Relaxed surfaces of SnSiGe2 (I-42d)

Miller indices refer to the conventional cell with roughly a = 5.8 Å, c = 11.6 Å. A slab's termination, or an adsorbate's site, needn't be the most stable one. Unless it was free, the lattice is the bulk crystal's, which may come from another functional.

A (001) slab (12 Ge, 6 Si and 6 Sn atoms), relaxed in r2SCAN with the first 12 atoms held:
24
Lattice="5.8366 0 0 0 5.8366 0 0 0 30.1967" pbc="T T F"
Ge 1.262 1.459 11.481
Ge 4.574 4.377 11.481
Sn 2.918 0 12.928
Si 0 2.918 12.928
Ge 4.377 1.656 14.375
Ge 1.459 4.181 14.375
Sn 0 0 15.822
Si 2.918 2.918 15.822
Ge 1.656 1.459 17.269
Ge 4.181 4.377 17.269
Si 2.918 0 18.716
Sn 0 2.918 18.716
Sn 0.622 2.704 6.808
Si 2.449 0.908 7.833
Ge 4.635 1.468 8.47
Ge 1.475 4.688 8.568
Si 5.788 0.008 10.031
Sn 2.891 2.986 9.998
Ge 4.332 1.235 20.19
Ge 1.479 4.62 20.181
Sn 2.988 2.983 21.684
Si 5.752 5.738 21.663
Ge 0.597 2.125 22.432
Ge 4.95 3.959 23.243

A (001) slab (24 Ge, 12 Si and 12 Sn atoms), relaxed in r2SCAN:
48
Lattice="5.8366 0 0 0 11.6732 0 0 0 31.6437" pbc="T T F"
Ge 4.715 6.752 7.162
Ge 0.27 4.637 7.858
Sn 3.427 0.6 8.095
Sn 2.696 5.673 8.647
Si 5.401 2.531 8.789
Si 5.384 8.257 8.942
Ge 4.583 10.367 9.784
Ge 1.452 1.43 9.869
Ge 4.504 4.396 10.162
Ge 1.337 7.336 10.18
Si 0.181 11.616 11.344
Sn 3.068 8.838 11.445
Sn 2.899 2.831 11.569
Si 0.04 5.829 11.562
Ge 4.527 1.194 12.849
Ge 1.563 10.423 12.917
Ge 1.506 4.558 12.99
Ge 4.451 7.14 12.957
Si 3.048 11.667 14.344
Sn 0.048 2.878 14.384
Si 2.975 5.858 14.387
Sn 0.119 8.767 14.384
Ge 1.757 1.441 15.787
Ge 4.239 4.377 15.822
Ge 4.284 10.214 15.822
Ge 1.757 7.314 15.857
Si 2.975 2.897 17.257
Sn 0.048 5.877 17.259
Si 3.048 8.761 17.3
Sn 0.119 11.661 17.26
Ge 4.451 1.615 18.686
Ge 1.506 4.197 18.654
Ge 1.563 10.005 18.727
Ge 4.527 7.561 18.795
Si 0.04 2.926 20.081
Sn 2.899 5.924 20.075
Sn 3.068 11.59 20.198
Si 0.181 8.812 20.299
Ge 1.337 1.419 21.464
Ge 4.504 4.358 21.482
Ge 1.452 7.325 21.774
Ge 4.583 10.061 21.859
Si 5.384 0.498 22.702
Si 5.401 6.224 22.854
Sn 2.696 3.082 22.996
Sn 3.427 8.155 23.549
Ge 0.27 4.118 23.786
Ge 4.715 2.003 24.482

A (103) slab (32 Ge, 16 Si and 16 Sn atoms), relaxed in r2SCAN:
64
Lattice="5.8366 0 0 0 20.9902 0 0 0 27.1551" pbc="T T F"
Ge 2.269 6.19 7.379
Ge 1.397 10.426 7.784
Sn 5.629 2.507 8.086
Si 5.085 18.788 8.064
Si 2.711 8.401 8.261
Ge 4.546 0.033 8.517
Ge 1.318 14.977 8.478
Ge 3.941 4.668 8.73
Sn 2.63 12.627 8.752
Sn 0.206 6.278 9.134
Sn 3.132 17.062 9.081
Ge 1.253 19.001 9.408
Ge 4.684 8.524 9.493
Si 0.209 10.454 9.928
Si 2.608 20.961 9.91
Ge 1.453 2.07 10.239
Ge 4.78 12.479 10.264
Si 0.218 14.515 10.675
Si 2.885 3.957 10.804
Ge 4.454 16.258 11.252
Ge 1.475 5.791 11.376
Sn 2.999 7.953 11.542
Sn 5.804 18.458 11.659
Ge 4.055 20.498 11.87
Ge 1.402 10.019 11.967
Sn 5.72 1.526 12.31
Sn 3.074 12.043 12.323
Ge 4.309 3.698 12.729
Ge 1.557 14.175 12.665
Si 5.813 5.529 13.218
Si 3.022 16.014 13.173
Ge 4.642 7.587 13.577
Ge 1.724 18.029 13.578
Si 2.895 20.087 13.938
Si 0.104 9.602 13.982
Ge 1.391 0.928 14.426
Ge 4.475 11.441 14.49
Sn 2.802 3.1 14.845
Sn 0.156 13.574 14.833
Ge 4.321 15.598 15.188
Ge 1.136 5.118 15.285
Sn 2.886 7.159 15.496
Sn 0.081 17.663 15.613
Ge 4.393 19.825 15.779
Ge 1.536 9.358 15.904
Si 5.803 0.669 16.352
Si 3.136 11.101 16.48
Ge 4.372 2.556 16.917
Ge 1.862 13.137 16.891
Si 5.526 4.656 17.245
Si 3.128 15.162 17.228
Ge 4.171 6.616 17.747
Ge 1.766 17.092 17.662
Sn 3.125 19.339 18.021
Sn 0.213 8.554 18.074
Sn 5.548 12.989 18.403
Ge 1.023 20.948 18.425
Ge 1.628 4.593 18.638
Ge 4.236 10.639 18.677
Si 5.63 17.215 18.894
Sn 2.711 2.119 19.069
Si 2.167 6.828 19.092
Ge 4.316 15.19 19.372
Ge 5.187 19.426 19.776

A (103) slab (32 Ge, 16 Si and 16 Sn atoms), relaxed in r2SCAN:
64
Lattice="5.8366 0 0 0 20.9902 0 0 0 27.1551" pbc="T T F"
Ge 2.278 6.171 7.394
Ge 1.402 10.414 7.791
Sn 5.667 2.52 8.012
Si 5.088 18.805 8.131
Si 2.707 8.384 8.265
Ge 4.541 0.066 8.509
Ge 1.303 14.959 8.468
Ge 3.948 4.636 8.725
Sn 2.631 12.617 8.75
Sn 0.2 6.266 9.133
Sn 3.127 17.032 9.088
Ge 1.283 18.988 9.419
Ge 4.681 8.513 9.5
Si 0.205 10.446 9.927
Si 2.612 20.97 9.908
Ge 1.435 2.069 10.222
Ge 4.779 12.472 10.268
Si 0.219 14.509 10.677
Si 2.879 3.951 10.795
Ge 4.46 16.255 11.258
Ge 1.469 5.779 11.377
Sn 2.994 7.94 11.545
Sn 5.797 18.463 11.66
Ge 4.053 20.507 11.872
Ge 1.403 10.011 11.967
Sn 5.725 1.531 12.307
Sn 3.071 12.038 12.325
Ge 4.298 3.692 12.726
Ge 1.561 14.175 12.666
Si 5.806 5.52 13.215
Si 3.019 16.018 13.175
Ge 4.642 7.58 13.58
Ge 1.724 18.037 13.576
Si 2.888 20.096 13.94
Si 0.101 9.598 13.98
Ge 1.38 0.934 14.429
Ge 4.479 11.441 14.489
Sn 2.806 3.095 14.848
Sn 0.152 13.578 14.83
Ge 4.321 15.605 15.188
Ge 1.135 5.109 15.283
Sn 2.879 7.153 15.495
Sn 0.076 17.677 15.61
Ge 4.387 19.837 15.778
Ge 1.541 9.361 15.897
Si 5.798 0.675 16.36
Si 3.137 11.108 16.478
Ge 4.353 2.557 16.933
Ge 1.861 13.144 16.887
Si 5.53 4.646 17.247
Si 3.123 15.171 17.228
Ge 4.201 6.628 17.736
Ge 1.763 17.103 17.656
Sn 3.119 19.35 18.022
Sn 0.209 8.584 18.067
Sn 5.549 12.999 18.406
Ge 1.029 20.981 18.431
Ge 1.622 4.561 18.647
Ge 4.222 10.657 18.687
Si 5.625 17.232 18.89
Si 2.17 6.811 19.024
Sn 2.748 2.106 19.143
Ge 4.32 15.202 19.365
Ge 5.197 19.445 19.761

A (211) slab (16 Ge, 8 Si and 8 Sn atoms), relaxed in r2SCAN with the first 13 atoms held:
32
Lattice="7.1086 0 0 -0.0796 10.893 0 0 0 23.9751" pbc="T T F"
Ge 4.734 9.949 10.09
Sn 5.871 5.438 10.323
Ge 3.414 6.267 10.813
Sn 4.713 1.546 10.959
Ge 2.256 2.481 11.192
Si 3.475 8.548 11.596
Ge 1.179 9.273 11.743
Si 2.316 4.656 12.233
Ge 0.021 5.276 12.637
Sn 1.158 0.764 12.869
Ge 5.81 1.594 13.359
Sn 7.029 7.766 13.506
Ge 4.572 8.701 13.738
Ge 2.321 3.702 7.379
Sn 3.749 10.512 7.594
Si 4.105 2.313 7.93
Sn 2.866 6.327 8.061
Ge 1.492 0.017 8.718
Si 1.155 2.366 9.009
Ge 5.981 3.07 9.13
Ge 0.511 7.027 9.088
Si -0.063 9.287 9.665
Si 5.931 3.813 14.249
Ge 3.571 4.616 14.341
Si 4.77 10.871 14.817
Sn 2.943 7.119 15.094
Ge 2.576 0.563 15.185
Sn 1.857 3.029 15.628
Si 0.711 10.159 15.982
Ge 0.597 7.743 16.185
Ge 6.55 3.197 16.578
Ge 6.134 0.594 16.778

A (213) slab (20 Ge, 10 Si and 10 Sn atoms), relaxed in r2SCAN with the first 15 atoms held:
40
Lattice="7.1086 0 0 2.3961 12.8292 0 0 0 24.8926" pbc="T T F"
Ge 3.454 9.133 10.529
Si 4.713 7.086 10.726
Ge 7.169 11.184 10.851
Si 8.267 9.077 11.267
Ge 1.219 0.615 11.464
Sn 4.713 11.069 11.807
Ge 4.612 2.547 12.223
Sn 5.871 0.231 12.348
Ge 1.058 4.27 12.691
Si 2.316 2.223 12.888
Ge 4.773 6.321 13.013
Si 5.871 4.214 13.429
Ge 8.328 8.581 13.626
Sn 2.316 6.206 13.969
Ge 4.612 10.513 14.385
Sn 7.912 7.916 7.306
Ge 6.098 9.846 7.786
Ge 3.359 1.267 7.901
Sn 3.306 9.669 7.912
Ge 9.303 12.056 8.409
Si 6.898 12.023 8.566
Ge 3.718 5.68 8.966
Si 1.216 1.078 9.084
Ge 7.09 3.123 9.27
Sn 4.46 3.141 9.567
Ge 6.996 7.506 9.96
Sn 1.34 5.217 10.137
Sn 5.885 8.175 14.554
Ge 8.294 12.353 14.952
Si 2.273 10.195 15.078
Si 5.934 12.357 15.057
Ge 2.388 1.593 15.223
Ge 6.007 3.64 15.781
Sn 7.171 1.301 16.581
Ge 2.358 5.556 16.594
Si 7.069 5.635 16.58
Sn 3.648 3.194 17.03
Si 3.635 7.565 16.986
Ge 6.134 7.731 17.229
Ge 2.005 9.258 17.331

A (111) slab (24 Ge, 12 Si and 12 Sn atoms), relaxed in r2SCAN with the first 19 atoms held:
48
Lattice="8.2542 0 0 -4.1271 12.2895 0 0 0 25.5873" pbc="T T F"
Sn 2.064 2.033 10.673
Si 6.191 2.033 10.673
Ge -2.203 9.587 11.027
Ge 2.203 9.494 11.29
Sn 0 10.904 11.644
Si 4.127 10.904 11.644
Ge 0.139 6.168 11.999
Ge 3.988 6.075 12.261
Sn -2.064 7.485 12.616
Si 2.064 7.485 12.616
Ge 6.052 2.75 12.971
Ge 2.203 2.656 13.233
Sn 0 4.066 13.588
Si 4.127 4.066 13.588
Ge 4.266 11.62 13.943
Ge -0.139 11.527 14.205
Si 2.064 0.647 14.56
Sn 6.191 0.647 14.56
Ge 1.924 8.201 14.915
Ge 1.888 10.843 6.71
Ge -1.825 10.629 7.263
Ge 4.295 7.384 7.747
Sn 4.074 11.65 8.01
Si 0.161 11.62 8.163
Sn 2.182 8.85 8.643
Ge 1.903 3.901 8.755
Si -2.209 8.741 8.752
Ge -0.123 7.511 8.868
Sn 3.902 5.5 9.603
Si 0.145 5.282 9.719
Ge 6.22 4.25 9.827
Ge 4.263 0.744 10.054
Ge -0.123 0.631 10.31
Ge -1.908 8.15 15.207
Si 0.036 9.536 15.539
Sn 4.104 9.563 15.595
Ge 4.125 4.808 15.898
Si 6.217 5.916 15.935
Ge 0.057 4.839 16.208
Ge 2.006 1.514 16.841
Si -0.12 2.557 16.849
Sn 2.176 6.426 16.94
Ge 6.094 1.414 17.173
Si 2.125 11.374 17.682
Sn -2.161 11.35 17.797
Sn 4.03 3.006 17.922
Ge 0.165 9.995 17.921
Ge 3.915 9.904 18.317
